Relaxed structures from a DFT study of Au on Al's site at the 1/2⟨110⟩ edge dislocation in Al (Fm-3m)

They can include metastable forms and reference structures, such as a clean host or a free molecule. Learned potentials proposed many of the starting structures, and made any amorphous part.

The defect in the dipole's cell (Al743Au), relaxed in PBEsol with the first 502 atoms held:
744
Lattice="44.2214 0 0 0.0733 27.8419 2.4589 0 0 9.8355" pbc="T T T"
Al 5.705 1.381 0.748
Al 17.616 1.38 0.744
Al 8.663 1.494 0.717
Al 11.652 1.538 0.703
Al 14.649 1.497 0.713
Al 35.269 0.74 0.849
Al 29.39 0.795 0.841
Al 38.201 0.826 0.834
Al 26.454 0.918 0.82
Al 41.128 0.952 0.814
Al 23.516 1.069 0.798
Al 44.054 1.094 0.795
Al 2.763 1.239 0.775
Al 20.571 1.227 0.774
Al 29.549 7.71 0.784
Al 26.724 7.805 0.781
Al 23.913 7.932 0.781
Al 43.688 7.966 0.775
Al 2.254 8.104 0.787
Al 21.132 8.079 0.795
Al 18.395 8.247 0.841
Al 4.997 8.258 0.827
Al 32.329 0.727 0.852
Al 7.69 8.405 0.917
Al 15.707 8.394 0.939
Al 10.361 8.413 1.019
Al 13.035 8.398 1.031
Al 7.086 3.719 1.524
Al 16.238 3.718 1.517
Al 10.112 3.793 1.476
Al 13.195 3.79 1.47
Al 33.798 3.027 1.644
Al 27.994 3.139 1.628
Al 30.898 3.052 1.641
Al 36.697 3.073 1.636
Al 39.597 3.172 1.621
Al 25.085 3.265 1.61
Al 42.499 3.298 1.605
Al 1.188 3.435 1.587
Al 22.164 3.411 1.589
Al 4.118 3.578 1.564
Al 19.221 3.568 1.561
Al 25.406 10.202 1.598
Al 22.637 10.352 1.61
Al 3.505 10.539 1.625
Al 19.889 10.521 1.634
Al 22.864 17.443 1.628
Al 20.097 17.596 1.641
Al 6.101 17.719 1.649
Al 17.312 17.719 1.646
Al 8.904 17.8 1.65
Al 11.71 17.828 1.65
Al 14.514 17.8 1.649
Al 6.241 10.697 1.658
Al 17.155 10.689 1.668
Al 8.977 10.79 1.696
Al 11.7 10.8 1.716
Al 14.421 10.78 1.704
Al 11.655 6.036 2.095
Al 8.524 6.027 2.199
Al 14.783 6.018 2.173
Al 5.454 5.922 2.335
Al 17.883 5.912 2.322
Al 32.364 5.342 2.441
Al 29.497 5.393 2.436
Al 35.23 5.352 2.439
Al 38.097 5.42 2.431
Al 26.625 5.492 2.425
Al 40.967 5.527 2.42
Al 23.745 5.62 2.411
Al 43.842 5.652 2.407
Al 2.512 5.784 2.388
Al 20.845 5.761 2.386
Al 24.095 12.63 2.425
Al 21.346 12.799 2.448
Al 24.37 19.717 2.442
Al 1.468 26.739 2.443
Al 22.008 26.727 2.445
Al 4.394 26.88 2.424
Al 19.069 26.879 2.423
Al 7.321 27.003 2.404
Al 16.133 27.007 2.401
Al 4.802 12.976 2.467
Al 18.598 12.964 2.473
Al 7.563 13.094 2.491
Al 10.326 13.146 2.512
Al 13.083 13.143 2.515
Al 15.841 13.085 2.497
Al 21.592 19.866 2.459
Al 4.633 19.992 2.464
Al 18.784 19.995 2.46
Al 7.463 20.091 2.46
Al 10.297 20.148 2.455
Al 13.13 20.15 2.454
Al 15.961 20.096 2.456
Al 27.911 26.417 2.5
Al 24.955 26.569 2.469
Al 42.76 26.595 2.463
Al 22.045 1.147 3.245
Al 1.297 1.166 3.244
Al 4.233 1.311 3.221
Al 19.095 1.305 3.219
Al 7.181 1.444 3.191
Al 16.135 1.446 3.186
Al 10.153 1.526 3.166
Al 13.155 1.528 3.164
Al 28.135 7.753 3.241
Al 25.316 7.866 3.239
Al 0.865 8.034 3.237
Al 22.517 8.003 3.244
Al 33.799 0.723 3.311
Al 30.859 0.752 3.307
Al 36.736 0.776 3.302
Al 27.922 0.852 3.29
Al 39.665 0.886 3.283
Al 24.986 0.992 3.268
Al 42.591 1.023 3.263
Al 3.632 8.179 3.261
Al 19.757 8.16 3.271
Al 6.349 8.34 3.325
Al 17.047 8.333 3.343
Al 22.78 15.08 3.26
Al 20.027 15.244 3.281
Al 6.145 15.385 3.292
Al 17.263 15.379 3.293
Al 8.927 15.467 3.3
Al 11.709 15.494 3.305
Al 14.488 15.464 3.302
Al 26.151 21.96 3.344
Al 23.22 22.108 3.301
Al 3.112 22.243 3.283
Al 20.329 22.245 3.282
Al 5.983 22.359 3.272
Al 8.851 22.444 3.263
Al 14.583 22.448 3.261
Al 17.453 22.364 3.269
Al 11.717 22.477 3.258
Al 9.027 8.428 3.433
Al 11.697 8.394 3.499
Al 14.37 8.41 3.452
Al 11.652 3.796 3.923
Al 2.65 3.506 4.036
Al 20.697 3.488 4.035
Al 17.735 3.647 4
Al 5.596 3.651 4.005
Al 8.59 3.769 3.958
Al 14.726 3.768 3.95
Al 32.348 3.03 4.102
Al 35.247 3.042 4.1
Al 29.447 3.089 4.094
Al 38.147 3.118 4.088
Al 26.541 3.199 4.078
Al 41.047 3.233 4.072
Al 23.627 3.337 4.059
Al 43.952 3.366 4.055
Al 26.798 10.138 4.054
Al 24.019 10.274 4.062
Al 21.261 10.434 4.079
Al 2.13 10.458 4.072
Al 4.874 10.62 4.099
Al 18.521 10.609 4.109
Al 15.787 10.747 4.146
Al 7.609 10.757 4.136
Al 24.239 17.359 4.075
Al 21.483 17.522 4.095
Al 4.702 17.663 4.107
Al 18.706 17.662 4.103
Al 7.502 17.765 4.108
Al 10.307 17.821 4.109
Al 13.113 17.821 4.108
Al 15.914 17.766 4.107
Al 24.828 24.307 4.126
Al 1.567 24.467 4.101
Al 21.895 24.46 4.102
Al 4.472 24.598 4.084
Al 18.979 24.6 4.082
Al 7.372 24.71 4.068
Al 16.072 24.715 4.065
Al 10.271 24.779 4.057
Al 13.17 24.782 4.056
Al 10.341 10.801 4.169
Al 13.059 10.794 4.173
Al 10.096 6.039 4.586
Al 13.213 6.032 4.57
Al 6.968 5.985 4.738
Al 16.353 5.978 4.715
Al 19.376 5.836 4.822
Al 3.973 5.853 4.828
Al 11.724 27.094 4.846
Al 33.797 5.339 4.899
Al 28.062 5.438 4.89
Al 30.931 5.361 4.898
Al 36.663 5.38 4.894
Al 39.532 5.47 4.885
Al 25.187 5.554 4.878
Al 42.403 5.588 4.873
Al 1.063 5.718 4.858
Al 22.299 5.689 4.859
Al 25.473 12.552 4.875
Al 22.72 12.714 4.894
Al 3.424 12.899 4.914
Al 19.973 12.884 4.919
Al 6.181 13.042 4.938
Al 17.221 13.032 4.944
Al 22.986 19.793 4.912
Al 20.191 19.933 4.919
Al 6.047 20.046 4.921
Al 17.374 20.05 4.917
Al 8.88 20.126 4.916
Al 14.546 20.129 4.914
Al 11.713 20.156 4.913
Al 26.432 26.49 4.943
Al 23.481 26.648 4.915
Al 44.226 26.667 4.911
Al 2.931 26.811 4.892
Al 20.538 26.804 4.893
Al 5.857 26.946 4.872
Al 17.601 26.947 4.871
Al 8.787 27.05 4.854
Al 14.664 27.054 4.852
Al 8.945 13.128 4.961
Al 14.462 13.121 4.967
Al 11.705 13.151 4.976
Al 29.393 26.355 4.975
Al 8.663 1.494 5.635
Al 11.652 1.538 5.621
Al 14.649 1.497 5.631
Al 26.454 0.919 5.738
Al 41.128 0.952 5.732
Al 23.516 1.069 5.716
Al 44.054 1.094 5.713
Al 2.763 1.239 5.692
Al 20.571 1.227 5.692
Al 5.705 1.381 5.666
Al 17.616 1.38 5.662
Al 29.549 7.71 5.702
Al 26.724 7.805 5.698
Al 23.913 7.932 5.698
Al 43.688 7.966 5.693
Al 2.254 8.104 5.704
Al 21.132 8.079 5.712
Al 4.997 8.258 5.745
Al 24.154 14.994 5.707
Al 21.405 15.164 5.73
Al 4.758 15.325 5.746
Al 18.647 15.317 5.747
Al 21.772 22.178 5.749
Al 4.548 22.304 5.736
Al 18.89 22.308 5.734
Al 7.418 22.407 5.726
Al 16.018 22.412 5.723
Al 10.284 22.468 5.719
Al 13.15 22.47 5.718
Al 32.329 0.727 5.77
Al 35.269 0.74 5.767
Al 29.39 0.795 5.759
Al 38.201 0.826 5.752
Al 18.395 8.247 5.759
Al 7.69 8.405 5.835
Al 7.536 15.433 5.756
Al 15.876 15.428 5.757
Al 10.318 15.488 5.762
Al 13.099 15.486 5.763
Al 24.678 22.036 5.776
Al 10.361 8.413 5.937
Al 13.035 8.397 5.948
Al 15.707 8.394 5.856
Al 7.086 3.719 6.442
Al 16.238 3.718 6.435
Al 10.112 3.792 6.393
Al 13.195 3.789 6.388
Al 27.994 3.139 6.546
Al 39.597 3.172 6.539
Al 25.085 3.265 6.528
Al 42.499 3.298 6.522
Al 1.188 3.435 6.505
Al 22.164 3.411 6.507
Al 4.118 3.578 6.481
Al 19.221 3.568 6.479
Al 25.406 10.202 6.516
Al 22.637 10.352 6.528
Al 3.505 10.539 6.543
Al 22.864 17.443 6.545
Al 20.435 24.532 6.55
Al 5.922 24.658 6.534
Al 17.525 24.662 6.532
Al 8.822 24.752 6.52
Al 11.72 24.79 6.514
Al 14.621 24.756 6.518
Al 33.798 3.027 6.561
Al 30.898 3.052 6.558
Al 36.697 3.073 6.554
Al 19.889 10.521 6.552
Al 6.241 10.697 6.576
Al 17.155 10.689 6.586
Al 8.977 10.79 6.614
Al 11.7 10.8 6.634
Al 14.421 10.78 6.622
Al 20.097 17.596 6.559
Al 6.101 17.719 6.567
Al 17.312 17.719 6.564
Al 8.904 17.8 6.567
Al 11.71 17.828 6.567
Al 14.514 17.8 6.566
Al 26.307 24.227 6.601
Al 23.359 24.385 6.572
Al 3.02 24.534 6.551
Al 11.655 6.036 7.013
Al 8.525 6.027 7.116
Al 14.782 6.018 7.09
Al 17.883 5.912 7.24
Al 38.097 5.42 7.349
Al 26.625 5.492 7.343
Al 40.967 5.527 7.338
Al 23.745 5.62 7.328
Al 43.842 5.652 7.325
Al 2.512 5.784 7.306
Al 20.845 5.761 7.304
Al 5.454 5.922 7.253
Al 24.095 12.63 7.343
Al 4.394 26.88 7.342
Al 19.069 26.879 7.341
Al 7.321 27.003 7.321
Al 16.133 27.007 7.319
Al 10.255 27.081 7.307
Al 13.195 27.084 7.307
Al 32.364 5.342 7.358
Al 29.497 5.393 7.354
Al 35.23 5.352 7.356
Al 21.346 12.799 7.365
Al 4.802 12.976 7.385
Al 18.598 12.964 7.391
Al 7.563 13.094 7.408
Al 10.326 13.146 7.43
Al 13.083 13.143 7.433
Al 15.841 13.085 7.415
Al 24.37 19.717 7.36
Al 21.592 19.866 7.376
Al 4.633 19.992 7.382
Al 18.784 19.995 7.377
Al 7.463 20.091 7.377
Al 10.297 20.148 7.373
Al 13.13 20.15 7.372
Al 15.961 20.096 7.374
Al 27.911 26.417 7.418
Al 24.955 26.569 7.387
Al 42.76 26.595 7.38
Al 1.468 26.739 7.361
Al 22.008 26.727 7.363
Al 4.233 1.311 8.139
Al 19.095 1.305 8.136
Al 7.181 1.444 8.108
Al 16.135 1.446 8.104
Al 10.153 1.526 8.083
Al 13.154 1.528 8.081
Al 33.799 0.723 8.229
Al 30.859 0.752 8.224
Al 36.736 0.776 8.219
Al 27.922 0.852 8.207
Al 39.665 0.886 8.2
Al 24.986 0.992 8.185
Al 42.591 1.023 8.18
Al 22.045 1.147 8.163
Al 1.297 1.166 8.161
Al 28.135 7.753 8.158
Al 25.316 7.866 8.156
Al 0.865 8.034 8.155
Al 22.518 8.003 8.161
Al 3.632 8.179 8.178
Al 19.757 8.159 8.188
Al 6.349 8.34 8.242
Al 22.78 15.08 8.178
Al 20.027 15.244 8.198
Al 6.145 15.385 8.21
Al 17.263 15.379 8.211
Al 8.927 15.467 8.218
Al 11.709 15.494 8.223
Al 14.488 15.464 8.22
Al 23.22 22.108 8.219
Al 3.112 22.243 8.201
Al 20.329 22.245 8.2
Al 5.983 22.359 8.19
Al 8.851 22.444 8.18
Al 14.583 22.448 8.178
Al 17.453 22.364 8.187
Al 11.717 22.477 8.176
Al 17.047 8.334 8.26
Al 26.151 21.96 8.262
Al 9.026 8.428 8.35
Al 11.697 8.394 8.416
Al 14.37 8.41 8.369
Al 11.652 3.796 8.841
Al 17.735 3.647 8.917
Al 5.597 3.651 8.922
Al 8.59 3.769 8.875
Al 14.726 3.768 8.867
Al 32.348 3.03 9.02
Al 35.247 3.042 9.017
Al 29.447 3.089 9.011
Al 38.147 3.118 9.005
Al 26.541 3.199 8.996
Al 41.047 3.233 8.989
Al 23.627 3.337 8.976
Al 43.952 3.366 8.972
Al 2.649 3.506 8.953
Al 20.697 3.488 8.953
Al 26.798 10.138 8.971
Al 24.019 10.274 8.979
Al 21.261 10.434 8.996
Al 2.13 10.458 8.99
Al 4.874 10.62 9.017
Al 18.522 10.609 9.026
Al 24.239 17.359 8.993
Al 21.483 17.522 9.012
Al 4.702 17.663 9.024
Al 18.706 17.662 9.021
Al 7.502 17.765 9.025
Al 10.307 17.821 9.026
Al 13.113 17.821 9.025
Al 15.914 17.766 9.024
Al 24.828 24.307 9.044
Al 1.567 24.467 9.018
Al 21.895 24.46 9.019
Al 4.472 24.598 9.001
Al 18.979 24.6 8.999
Al 7.372 24.71 8.985
Al 16.072 24.715 8.983
Al 10.271 24.779 8.975
Al 13.17 24.782 8.974
Al 15.787 10.747 9.063
Al 7.609 10.757 9.053
Al 10.341 10.801 9.086
Al 13.059 10.794 9.09
Al 10.095 6.039 9.503
Al 13.213 6.032 9.488
Al 16.352 5.978 9.631
Al 19.376 5.836 9.739
Al 3.973 5.853 9.745
Al 6.968 5.985 9.654
Al 33.797 5.339 9.816
Al 28.062 5.438 9.807
Al 30.931 5.361 9.815
Al 36.663 5.38 9.811
Al 39.532 5.47 9.802
Al 25.187 5.554 9.795
Al 42.403 5.588 9.79
Al 1.063 5.718 9.775
Al 22.299 5.689 9.777
Al 25.473 12.552 9.792
Al 22.72 12.714 9.812
Al 3.424 12.899 9.832
Al 19.973 12.884 9.837
Al 22.986 19.793 9.829
Al 20.191 19.933 9.836
Al 6.047 20.046 9.838
Al 17.374 20.05 9.834
Al 8.88 20.126 9.833
Al 14.546 20.129 9.831
Al 11.713 20.156 9.83
Al 23.481 26.648 9.833
Al 44.226 26.667 9.828
Al 2.931 26.811 9.81
Al 20.538 26.804 9.81
Al 5.857 26.946 9.79
Al 17.601 26.948 9.788
Al 8.787 27.05 9.771
Al 11.724 27.094 9.764
Al 14.664 27.054 9.77
Al 6.181 13.042 9.855
Al 17.221 13.032 9.861
Al 8.945 13.128 9.878
Al 14.462 13.122 9.884
Al 11.705 13.151 9.893
Al 29.393 26.355 9.893
Al 26.432 26.49 9.86
Al 24.154 14.994 10.624
Al 21.405 15.164 10.648
Al 7.418 22.407 10.643
Al 16.018 22.412 10.64
Al 10.284 22.468 10.636
Al 13.15 22.47 10.635
Al 4.758 15.325 10.664
Al 18.647 15.317 10.664
Al 7.536 15.433 10.673
Al 15.876 15.428 10.674
Al 10.318 15.488 10.68
Al 13.099 15.486 10.681
Al 24.677 22.036 10.693
Al 21.772 22.178 10.667
Al 4.548 22.304 10.654
Al 18.89 22.308 10.651
Al 17.525 24.662 11.449
Al 8.822 24.751 11.437
Al 11.72 24.79 11.431
Al 14.621 24.756 11.435
Al 26.307 24.227 11.519
Al 23.359 24.385 11.489
Al 3.02 24.534 11.468
Al 20.435 24.532 11.468
Al 5.922 24.658 11.452
Al 10.255 27.081 12.225
Al 13.195 27.084 12.224
Al 32.38 7.662 0.786
Al 35.214 7.668 0.786
Al 38.047 7.731 0.781
Al 40.876 7.837 0.776
Al 31.077 17.026 1.534
Al 33.807 17.008 1.528
Al 30.991 10.008 1.592
Al 33.797 9.984 1.594
Al 36.603 10.021 1.595
Al 28.193 10.083 1.593
Al 39.405 10.105 1.595
Al 42.199 10.233 1.595
Al 0.751 10.38 1.605
Au 36.524 16.956 1.575
Al 28.346 17.111 1.568
Al 39.252 17.133 1.59
Al 25.611 17.273 1.602
Al 41.999 17.298 1.62
Al 0.53 17.454 1.638
Al 3.307 17.599 1.646
Al 32.473 19.405 2.192
Al 35.144 19.414 2.203
Al 29.793 19.412 2.289
Al 37.8 19.423 2.319
Al 32.405 12.324 2.396
Al 35.187 12.33 2.4
Al 29.627 12.378 2.4
Al 37.969 12.392 2.408
Al 26.855 12.483 2.41
Al 40.746 12.505 2.416
Al 43.512 12.658 2.427
Al 2.047 12.819 2.445
Al 27.105 19.547 2.39
Al 40.494 19.57 2.413
Al 43.249 19.73 2.458
Al 1.817 19.867 2.465
Al 30.877 26.311 2.529
Al 33.876 26.279 2.534
Al 36.864 26.336 2.517
Al 39.819 26.449 2.488
Al 30.963 7.679 3.245
Al 33.795 7.658 3.246
Al 36.631 7.694 3.242
Al 39.465 7.78 3.237
Al 42.285 7.9 3.234
Al 31.039 14.686 3.192
Al 33.79 14.651 3.193
Al 36.559 14.668 3.223
Al 28.281 14.77 3.211
Al 39.331 14.777 3.235
Al 25.528 14.911 3.235
Al 42.079 14.936 3.25
Al 0.611 15.1 3.267
Al 3.372 15.255 3.282
Al 41.551 21.976 3.324
Al 0.235 22.115 3.297
Al 38.573 21.849 3.397
Al 29.187 21.824 3.457
Al 35.438 21.792 3.55
Al 32.329 21.773 3.581
Al 32.452 17.01 3.979
Al 35.163 17.01 4
Al 29.716 17.058 4.01
Al 37.895 17.066 4.039
Al 26.981 17.187 4.044
Al 29.592 10.04 4.051
Al 32.394 9.992 4.051
Al 35.199 9.994 4.053
Al 38.005 10.056 4.053
Al 40.804 10.168 4.053
Al 43.588 10.305 4.058
Al 40.619 17.212 4.059
Al 43.371 17.378 4.092
Al 1.915 17.529 4.101
Al 39.93 24.18 4.146
Al 42.871 24.325 4.119
Al 30.808 24.037 4.21
Al 33.879 24.021 4.231
Al 36.942 24.06 4.191
Al 27.793 24.15 4.162
Al 33.807 19.41 4.642
Al 31.134 19.396 4.689
Al 36.471 19.401 4.727
Al 28.452 19.464 4.804
Al 39.147 19.492 4.828
Al 31.015 12.344 4.856
Al 33.797 12.321 4.859
Al 36.578 12.344 4.872
Al 28.239 12.424 4.862
Al 39.358 12.443 4.873
Al 42.13 12.578 4.88
Al 0.669 12.737 4.894
Al 25.745 19.633 4.88
Al 41.867 19.652 4.899
Al 0.421 19.801 4.923
Al 3.224 19.932 4.924
Al 41.292 26.522 4.933
Al 32.373 26.284 4.993
Al 35.374 26.295 4.987
Al 38.345 26.385 4.962
Al 32.418 14.669 5.647
Al 32.379 7.663 5.705
Al 35.214 7.67 5.703
Al 38.048 7.733 5.699
Al 40.876 7.838 5.694
Al 29.66 14.72 5.66
Al 35.176 14.676 5.653
Al 37.941 14.736 5.676
Al 26.902 14.834 5.681
Al 40.702 14.858 5.7
Al 43.456 15.016 5.718
Al 1.992 15.178 5.733
Al 1.675 22.18 5.749
Al 27.648 21.885 5.846
Al 40.075 21.907 5.811
Al 43.01 22.046 5.767
Al 37.024 21.801 5.926
Al 30.762 21.786 5.991
Al 33.87 21.776 6.044
Al 33.795 17.013 6.447
Al 30.993 10.01 6.51
Al 33.796 9.986 6.512
Al 36.602 10.019 6.514
Al 28.195 10.085 6.511
Al 39.405 10.107 6.512
Al 42.198 10.236 6.514
Al 0.751 10.381 6.523
Al 31.079 17.03 6.453
Al 36.524 17.035 6.468
Al 28.344 17.111 6.485
Al 39.265 17.135 6.511
Al 25.61 17.273 6.52
Al 41.999 17.297 6.539
Al 0.533 17.454 6.556
Al 3.307 17.599 6.564
Al 29.292 24.081 6.643
Al 38.442 24.112 6.627
Al 41.405 24.253 6.589
Al 0.11 24.397 6.567
Al 32.337 24.025 6.687
Al 35.419 24.025 6.672
Al 32.462 19.42 7.119
Al 35.132 19.402 7.131
Al 29.79 19.413 7.206
Al 37.808 19.419 7.238
Al 32.405 12.328 7.314
Al 35.185 12.33 7.324
Al 29.626 12.379 7.317
Al 37.97 12.392 7.331
Al 26.855 12.482 7.326
Al 40.746 12.511 7.333
Al 43.512 12.66 7.345
Al 27.102 19.546 7.309
Al 40.502 19.578 7.336
Al 2.047 12.819 7.362
Al 43.251 19.729 7.374
Al 1.819 19.867 7.384
Al 30.877 26.311 7.446
Al 36.862 26.331 7.434
Al 39.82 26.45 7.405
Al 33.877 26.278 7.45
Al 31.046 14.69 8.112
Al 33.803 14.667 8.113
Al 36.558 14.691 8.117
Al 28.281 14.769 8.127
Al 30.963 7.68 8.162
Al 33.796 7.659 8.163
Al 36.631 7.695 8.16
Al 39.464 7.781 8.154
Al 42.285 7.899 8.151
Al 39.314 14.794 8.156
Al 25.528 14.91 8.154
Al 42.071 14.939 8.171
Al 0.611 15.098 8.184
Al 3.373 15.254 8.2
Al 41.551 21.981 8.24
Al 0.234 22.114 8.216
Al 38.561 21.842 8.32
Al 29.185 21.826 8.372
Al 32.322 21.784 8.505
Al 35.438 21.789 8.46
Al 32.452 17.021 8.912
Al 35.163 17.027 8.911
Al 29.716 17.056 8.924
Al 29.592 10.041 8.969
Al 32.392 9.989 8.969
Al 35.2 9.994 8.971
Al 38.004 10.056 8.971
Al 40.805 10.165 8.97
Al 43.588 10.307 8.976
Al 37.882 17.082 8.952
Al 26.98 17.186 8.963
Al 40.613 17.217 8.99
Al 43.369 17.376 9.005
Al 1.914 17.529 9.02
Al 42.873 24.327 9.036
Al 30.804 24.041 9.126
Al 33.879 24.024 9.148
Al 36.94 24.059 9.11
Al 27.793 24.151 9.08
Al 39.929 24.179 9.065
Al 31.129 19.404 9.61
Al 33.802 19.43 9.566
Al 36.469 19.415 9.63
Al 28.452 19.462 9.721
Al 31.014 12.345 9.774
Al 33.79 12.31 9.772
Al 28.238 12.423 9.781
Al 36.578 12.352 9.785
Al 39.363 12.432 9.787
Al 42.131 12.582 9.797
Al 0.671 12.737 9.812
Al 39.15 19.502 9.755
Al 25.745 19.634 9.799
Al 41.868 19.655 9.818
Al 0.419 19.798 9.84
Al 3.223 19.931 9.843
Al 32.371 26.284 9.911
Al 35.374 26.299 9.905
Al 38.346 26.387 9.879
Al 41.292 26.521 9.85
Al 35.17 14.649 10.57
Al 29.661 14.718 10.574
Al 32.427 14.672 10.566
Al 37.943 14.711 10.594
Al 26.904 14.834 10.6
Al 40.691 14.861 10.62
Al 43.454 15.016 10.633
Al 1.99 15.177 10.652
Al 40.074 21.911 10.73
Al 43.007 22.047 10.684
Al 1.674 22.179 10.666
Al 27.649 21.884 10.764
Al 30.756 21.791 10.91
Al 37.006 21.796 10.861
Al 33.874 21.789 10.968
Al 38.439 24.113 11.543
Al 41.406 24.254 11.508
Al 0.111 24.397 11.486
Al 32.336 24.025 11.605
Al 35.421 24.032 11.593
Al 29.292 24.082 11.563
